Relaxed structures: P2/c MgWO4(110) on R-3m BaTiF6(01-12)

1 cell of MgWO4(110) on 1 of BaTiF6(01-12), with [001] along [01-1-1]; the film is strained by +0.4% and −0.8% in the plane and +0.3% along its normal. The learned potential PET-MAD placed the film on the substrate, for up to three pairs of terminations. DFT then relaxed up to 6 Å on each side of the interface, with the rest of the substrate held and the rest of the film rigid, and the same atoms of each slab alone.

The interface (6 Ba, 36 F, 12 Mg, 48 O, 6 Ti and 12 W atoms), relaxed in r2SCAN+rVV10:
120
Lattice="4.8692 0 0 0 7.3458 0 0 0 56" pbc="T T F"
F 3.099 0.005 7.18
F 0.161 1.454 8.276
F 0.159 5.893 8.275
Ti 3.955 0.001 8.74
Ba 1.547 3.671 9.09
F 2.718 1.282 9.486
F 2.719 6.064 9.488
F 3.916 3.671 10.295
F 4.707 0.004 10.514
F 0.954 2.392 11.441
F 0.951 4.954 11.44
Ba 2.198 0 11.922
Ti 4.612 3.672 12.069
F 3.407 2.387 12.639
F 3.404 4.955 12.637
F 4.543 0 13.45
F 0.493 3.673 13.762
F 1.625 1.294 14.551
F 1.625 6.052 14.551
Ti 0.419 0 15.169
Ba 2.854 3.673 15.169
F 4.082 1.294 15.787
F 4.082 6.052 15.787
F 0.346 3.673 16.575
F 1.165 0 16.888
F 2.297 2.379 17.676
F 2.297 4.967 17.676
Ba 3.526 0 18.294
Ti 1.091 3.673 18.294
F 4.754 2.379 18.912
F 4.754 4.967 18.912
F 1.017 0 19.7
F 1.837 3.673 20.013
F 3.033 1.247 20.767
F 2.931 6.01 20.756
Ba 4.135 3.619 21.431
Ti 1.782 7.345 21.407
F 0.5 6.089 21.922
F 0.705 1.375 22.051
F 2.603 7.202 23.066
F 0.784 4.085 23.533
F 3.078 2.959 23.925
Ba 0.186 6.738 24.595
F 0.936 1.901 25.031
F 2.514 5.24 25.026
Ti 1.747 3.519 25.06
O 3.338 0.695 26.046
F 0.208 4.311 25.977
F 2.484 3.329 26.811
O 0.611 6.901 27.183
W 3.995 0.592 27.661
Mg 4.064 4.192 27.754
O 4.772 2.217 27.888
O 3.103 5.994 27.931
O 2.433 0.885 28.724
O 0.876 4.663 28.762
Mg 1.522 2.654 29.028
W 1.558 6.317 28.991
O 0.034 7.287 29.54
O 3.245 3.604 29.645
O 2.276 6.207 30.632
O 0.622 2.554 30.808
W 3.949 3.538 31.3
Mg 3.958 7.149 31.325
O 3.049 1.619 31.548
O 4.696 5.144 31.523
O 0.765 0.321 32.383
O 2.413 3.839 32.37
W 1.52 1.921 32.621
Mg 1.52 5.666 32.581
O 4.84 2.895 33.129
O 3.203 6.606 33.27
O 2.247 1.828 34.261
O 0.609 5.543 34.398
Mg 3.93 2.77 34.946
W 3.932 6.516 34.909
O 4.686 0.772 35.142
O 3.037 4.596 35.158
O 0.744 3.293 35.989
O 2.392 6.81 35.975
Mg 1.499 1.291 36.187
W 1.499 4.892 36.227
O 4.819 5.867 36.734
O 3.182 2.231 36.876
O 2.226 4.8 37.866
O 0.588 1.168 38.004
W 3.911 2.142 38.515
Mg 3.909 5.741 38.552
O 4.665 3.743 38.748
O 3.016 0.221 38.764
O 2.371 2.436 39.581
O 0.723 6.264 39.594
W 1.478 0.518 39.833
Mg 1.478 4.263 39.793
O 4.798 1.492 40.34
O 3.161 5.203 40.482
O 2.205 0.426 41.472
O 0.567 4.14 41.609
W 3.89 5.114 42.12
Mg 3.888 1.367 42.158
O 2.995 3.193 42.37
O 4.644 6.715 42.354
O 0.699 1.894 43.223
O 2.363 5.415 43.184
W 1.46 3.494 43.416
Mg 1.435 7.224 43.449
O 4.791 4.485 43.919
O 3.089 0.818 44.145
O 2.177 3.453 45.07
O 0.438 7.08 45.192
Mg 3.938 4.46 45.694
W 3.802 0.623 45.796
O 4.384 2.355 46.077
O 2.932 6.142 46.102
Mg 1.298 2.758 46.731
O 2.224 1.004 46.892
O 0.68 4.72 46.943
W 1.374 6.435 47.295
O 4.74 0.078 47.592
O 2.066 6.2 48.824

The strained slab of P2/c MgWO4(110) alone (12 Mg, 48 O and 12 W atoms), relaxed in r2SCAN+rVV10:
72
Lattice="4.8692 0 0 0 7.3458 0 0 0 36" pbc="T T F"
O 3.346 0.826 6.544
O 0.672 6.952 7.767
W 4.038 0.596 8.073
O 4.725 2.313 8.42
O 3.186 6.038 8.479
Mg 4.113 4.278 8.616
O 2.472 0.9 9.265
O 1.02 4.69 9.288
W 1.604 6.423 9.567
Mg 1.469 2.582 9.672
O 0.102 7.317 10.171
O 3.231 3.591 10.296
O 2.316 6.226 11.22
O 0.618 2.559 11.447
W 3.948 3.547 11.949
Mg 3.972 7.166 11.916
O 4.708 5.149 12.142
O 3.047 1.625 12.181
O 0.765 0.329 13.012
O 2.413 3.847 12.999
Mg 1.52 5.674 13.211
W 1.52 1.929 13.251
O 4.84 2.903 13.758
O 3.203 6.614 13.9
O 2.247 1.836 14.89
O 0.61 5.551 15.028
W 3.932 6.524 15.539
Mg 3.93 2.778 15.576
O 4.686 0.78 15.772
O 3.037 4.604 15.788
O 0.744 3.301 16.618
O 2.392 6.818 16.605
Mg 1.499 1.299 16.817
W 1.499 4.9 16.857
O 4.819 5.875 17.364
O 3.182 2.24 17.506
O 2.226 4.808 18.496
O 0.589 1.177 18.633
W 3.911 2.15 19.144
Mg 3.909 5.749 19.182
O 3.016 0.23 19.394
O 4.665 3.751 19.377
O 2.371 2.444 20.211
O 0.723 6.273 20.224
Mg 1.478 4.271 20.423
W 1.478 0.526 20.462
O 4.798 1.5 20.97
O 3.161 5.211 21.111
O 2.205 0.434 22.102
O 0.567 4.148 22.239
Mg 3.888 1.375 22.788
W 3.89 5.122 22.75
O 2.995 3.201 22.999
O 4.644 6.723 22.983
O 2.363 5.423 23.814
O 0.699 1.902 23.853
W 1.46 3.502 24.046
Mg 1.435 7.232 24.078
O 4.791 4.493 24.548
O 3.09 0.826 24.774
O 2.177 3.461 25.699
O 0.438 7.088 25.822
Mg 3.938 4.468 26.324
W 3.802 0.631 26.426
O 4.384 2.364 26.706
O 2.932 6.15 26.731
Mg 1.298 2.766 27.361
O 2.224 1.013 27.521
O 0.681 4.728 27.573
W 1.375 6.443 27.925
O 4.74 0.086 28.221
O 2.066 6.208 29.454

The interface (6 Ba, 36 F, 12 Mg, 48 O, 6 Ti and 12 W atoms), relaxed in r2SCAN+rVV10:
120
Lattice="4.8692 0 0 0 7.3458 0 0 0 56" pbc="T T F"
F 3.099 0.005 7.472
F 0.161 1.454 8.568
F 0.159 5.893 8.567
Ti 3.955 0.001 9.032
Ba 1.547 3.671 9.382
F 2.718 1.282 9.778
F 2.719 6.064 9.78
F 3.916 3.671 10.586
F 4.707 0.004 10.806
F 0.954 2.392 11.733
F 0.951 4.954 11.731
Ba 2.198 0 12.214
Ti 4.612 3.672 12.361
F 3.407 2.387 12.931
F 3.404 4.955 12.929
F 4.543 0 13.742
F 0.493 3.673 14.054
F 1.625 1.294 14.842
F 1.625 6.052 14.842
Ti 0.419 0 15.461
Ba 2.854 3.673 15.461
F 4.082 1.294 16.079
F 4.082 6.052 16.079
F 0.346 3.673 16.867
F 1.165 0 17.18
F 2.297 2.379 17.968
F 2.297 4.967 17.968
Ba 3.526 0 18.586
Ti 1.091 3.673 18.586
F 4.754 2.379 19.204
F 4.754 4.967 19.204
F 1.017 0 19.992
F 1.837 3.673 20.305
F 2.878 1.351 21.085
F 3.023 6.122 21.097
Ba 4.251 3.637 21.707
Ti 1.748 7.343 21.713
F 0.428 1.197 22.298
F 0.679 5.949 22.343
F 2.487 0.163 23.408
F 1.219 3.433 23.817
F 3.351 4.741 23.794
Ba 4.668 7.224 24.835
F 3.789 2.479 24.87
Ti 2.441 3.689 25.147
F 1.683 5.576 25.438
F 1.606 1.719 25.71
F 3.928 4.885 26.163
O 2.02 3.733 26.965
O 3.132 7.176 27.067
Mg 2.443 1.703 27.482
W 2.452 5.569 27.544
O 0.862 6.096 28.039
O 4.191 2.445 28.131
O 3.224 5.179 29.094
O 1.571 1.42 29.249
W 0.026 2.408 29.74
Mg 0.033 6.022 29.876
O 0.78 4.026 29.968
O 4.007 0.493 30.05
O 3.357 2.721 30.824
O 1.735 6.541 30.883
W 2.471 0.815 31.118
Mg 2.454 4.526 31.053
O 0.937 1.786 31.609
O 4.154 5.464 31.762
O 3.203 0.697 32.747
O 1.566 4.412 32.885
Mg 0.017 1.639 33.433
W 0.019 5.385 33.395
O 3.993 3.465 33.645
O 0.773 6.987 33.629
O 1.7 2.162 34.475
O 3.348 5.679 34.462
Mg 2.455 0.161 34.674
W 2.455 3.761 34.714
O 0.906 4.736 35.221
O 4.138 1.101 35.362
O 3.182 3.669 36.353
O 1.545 0.038 36.49
W 4.867 1.011 37.001
Mg 4.866 4.61 37.039
O 0.752 2.613 37.234
O 3.972 6.436 37.251
O 3.327 1.305 38.068
O 1.679 5.134 38.081
Mg 2.434 3.132 38.279
W 2.434 6.733 38.319
O 0.885 0.361 38.827
O 4.117 4.072 38.968
O 3.161 6.641 39.959
O 1.524 3.009 40.096
Mg 4.845 0.236 40.644
W 4.846 3.983 40.607
O 0.731 5.584 40.84
O 3.951 2.062 40.856
O 1.658 0.759 41.687
O 3.306 4.277 41.673
W 2.413 2.359 41.925
Mg 2.413 6.104 41.885
O 0.864 3.333 42.432
O 4.096 7.044 42.574
O 3.156 2.275 43.549
O 1.484 5.966 43.719
W 4.814 6.941 44.213
Mg 4.841 3.217 44.264
O 0.727 1.188 44.428
O 3.928 5.03 44.51
O 1.655 3.731 45.299
O 3.278 7.261 45.274
Mg 2.442 1.758 45.443
W 2.369 5.35 45.557
O 4.167 2.545 46.133
O 0.8 6.308 46.095
O 2.998 5.32 47.205
O 1.793 1.908 47.32
W 0.117 2.251 47.705
Mg 4.699 6.023 47.846
O 4.47 0.668 48.421
O 0.081 3.844 48.522

The strained slab of P2/c MgWO4(110) alone (12 Mg, 48 O and 12 W atoms), relaxed in r2SCAN+rVV10:
72
Lattice="4.8692 0 0 0 7.3458 0 0 0 35.84" pbc="T T F"
O 2.364 3.907 7.028
O 2.863 7.067 7.144
Mg 2.61 1.71 7.721
W 2.334 5.49 7.868
O 0.663 5.844 8.267
O 4.305 2.422 8.373
O 3.154 5.187 9.437
O 1.643 1.427 9.484
W 0.075 2.387 10.019
Mg 0.004 5.98 10.138
O 4.039 0.474 10.302
O 0.793 4.005 10.274
O 3.392 2.706 11.076
O 1.719 6.552 11.149
Mg 2.475 4.514 11.316
W 2.504 0.796 11.368
O 0.965 1.775 11.856
O 4.16 5.461 12.032
O 3.224 0.692 13.007
O 1.586 4.406 13.144
Mg 0.038 1.633 13.692
W 0.04 5.38 13.655
O 4.014 3.459 13.904
O 0.794 6.981 13.888
O 1.72 2.156 14.734
O 3.369 5.674 14.721
Mg 2.476 0.155 14.933
W 2.476 3.756 14.973
O 0.927 4.73 15.48
O 4.159 1.095 15.622
O 3.203 3.663 16.612
O 1.565 0.032 16.75
W 0.019 1.006 17.261
Mg 0.017 4.605 17.298
O 0.773 2.607 17.494
O 3.993 6.431 17.51
O 3.348 1.3 18.327
O 1.7 5.128 18.34
Mg 2.455 3.127 18.539
W 2.455 6.728 18.579
O 0.906 0.356 19.086
O 4.138 4.067 19.227
O 3.182 6.635 20.218
O 1.544 3.004 20.355
Mg 4.865 0.231 20.904
W 4.867 3.977 20.866
O 3.972 2.057 21.116
O 0.751 5.579 21.099
O 1.679 0.754 21.946
O 3.327 4.271 21.933
Mg 2.434 6.098 22.145
W 2.434 2.353 22.184
O 0.885 3.328 22.692
O 4.117 7.038 22.833
O 3.177 2.27 23.808
O 1.505 5.96 23.979
Mg 4.862 3.211 24.523
W 4.835 6.936 24.473
O 0.748 1.183 24.688
O 3.949 5.024 24.769
O 3.299 7.255 25.534
O 1.676 3.725 25.558
Mg 2.462 1.753 25.702
W 2.39 5.345 25.816
O 4.187 2.539 26.392
O 0.821 6.303 26.354
O 3.019 5.314 27.464
O 1.814 1.903 27.579
W 0.138 2.245 27.964
Mg 4.72 6.017 28.105
O 4.491 0.662 28.68
O 0.102 3.838 28.782
